Relaxed structures: SrGeO3/CaZrO3 on SrTiO3(001)

Each layer is strained to the substrate's lattice, and an alloy is one ordered cell. In a superlattice, the layers' middles were held while the interfaces relaxed.

Bulk CaZrO3, strained in its (001) plane, started from a⁻a⁻c⁻ tilts (CaZrO3), relaxed in r2SCAN:
{"group": "C2/c", "cell": {"a": 9.946, "b": 5.524, "c": 5.524, "beta": 123.63}, "sites": [["Ca", "4e", 0, 0.2402, 0.25], ["O", "4e", 0, 0.1748, 0.75], ["O", "8f", 0.2138, 0.4289, 0.2851], ["Zr", "4c", 0.25, 0.25, 0]]}

A superlattice of the two layers (11 Ca, 13 Ge, 72 O, 13 Sr and 11 Zr atoms), relaxed in r2SCAN:
120
Lattice="5.524 0 0 0 5.524 0 0 0 46.6986" pbc="T T T"
Zr 0.013 5.519 0.126
Ge 2.709 2.76 0.16
O 3.882 1.293 0.368
O 4.214 3.923 0.366
Ca 5.504 2.575 1.96
O 2.319 2.896 2.021
Ca 2.753 5.31 1.97
O 0.463 0.183 2.107
O 3.73 0.955 3.681
O 4.533 3.732 3.667
Zr 2.789 2.748 4.095
Zr 5.477 5.52 4.142
O 1.673 4.408 4.535
O 1.074 1.653 4.562
Ca 2.676 0.259 6.101
O 3.338 2.54 6.122
Ca 0.073 3.017 6.112
O 4.932 5.296 6.144
O 1.058 1.7 7.7
O 1.704 4.462 7.7
Zr 0 0 8.164
Zr 2.762 2.762 8.164
O 3.82 1.062 8.628
O 4.466 3.824 8.628
O 0.568 0.21 10.205
Ca 5.463 2.498 10.205
O 2.194 2.972 10.205
Ca 2.823 5.26 10.205
O 3.82 1.062 11.782
O 4.466 3.824 11.782
Zr 0 0 12.246
Zr 2.762 2.762 12.246
O 1.058 1.7 12.71
O 1.704 4.462 12.71
Ca 2.701 0.264 14.287
O 3.33 2.552 14.287
Ca 0.061 3.026 14.287
O 4.956 5.314 14.287
O 1.067 1.688 15.834
O 1.686 4.454 15.858
Zr 5.513 0.013 16.32
Zr 2.758 2.766 16.319
O 3.809 1.063 16.793
O 4.457 3.832 16.81
O 0.545 0.249 18.357
Ca 5.425 2.528 18.424
O 2.187 2.942 18.354
Ca 2.819 5.269 18.411
O 3.833 1.119 20.009
O 4.426 3.888 20.01
Zr 0.047 0.007 20.369
Zr 2.684 2.762 20.372
O 1.819 4.607 20.578
O 0.926 1.847 20.813
O 3.073 2.774 22.497
O 5.322 5.376 22.501
Sr 2.775 0.05 22.553
Ca 5.485 2.822 22.674
O 1.358 1.402 24.156
O 1.393 4.114 24.21
Ge 5.512 0.001 24.326
Ge 2.79 2.779 24.323
O 4.172 1.381 24.442
O 4.156 4.133 24.522
O 0.2 0.022 26.189
Sr 2.763 0.003 26.212
O 2.596 2.712 26.192
Sr 0.023 2.753 26.213
O 4.151 4.139 27.939
O 4.154 1.375 27.963
Ge 2.766 2.756 28.052
O 1.39 4.139 28.147
Ge 0.013 5.522 28.053
O 1.39 1.376 28.178
O 2.915 2.77 29.914
Sr 5.518 2.762 29.921
Sr 2.776 5.519 29.922
O 5.381 5.51 29.915
O 1.381 1.381 31.687
O 1.381 4.143 31.687
Ge 0 0 31.777
Ge 2.762 2.762 31.777
O 4.143 1.381 31.867
O 4.143 4.143 31.867
O 0.138 0 33.642
Sr 2.754 0 33.642
Sr 0.008 2.762 33.642
O 2.624 2.762 33.642
O 4.143 1.381 35.417
O 4.143 4.143 35.417
Ge 0 0 35.507
Ge 2.762 2.762 35.507
O 1.381 1.381 35.598
O 1.381 4.143 35.598
Sr 2.77 0 37.373
O 5.386 0 37.373
O 2.9 2.762 37.373
Sr 5.516 2.762 37.373
O 1.382 1.386 39.133
O 1.38 4.15 39.131
Ge 0.003 0.007 39.227
Ge 2.761 2.77 39.239
O 4.147 1.392 39.327
O 4.144 4.157 39.325
O 0.164 0.012 41.088
Sr 2.75 0.014 41.083
Sr 0.015 2.777 41.081
O 2.603 2.781 41.094
O 4.152 1.411 42.821
O 4.138 4.167 42.827
Ge 5.507 0.029 42.93
Ge 2.781 2.792 42.979
O 1.386 1.408 43.062
O 1.393 4.167 43.068
O 5.341 0.017 44.758
Sr 2.754 0.06 44.772
Sr 0.005 2.806 44.756
O 2.992 2.764 44.846
O 1.258 1.636 46.591
O 1.604 4.262 46.608
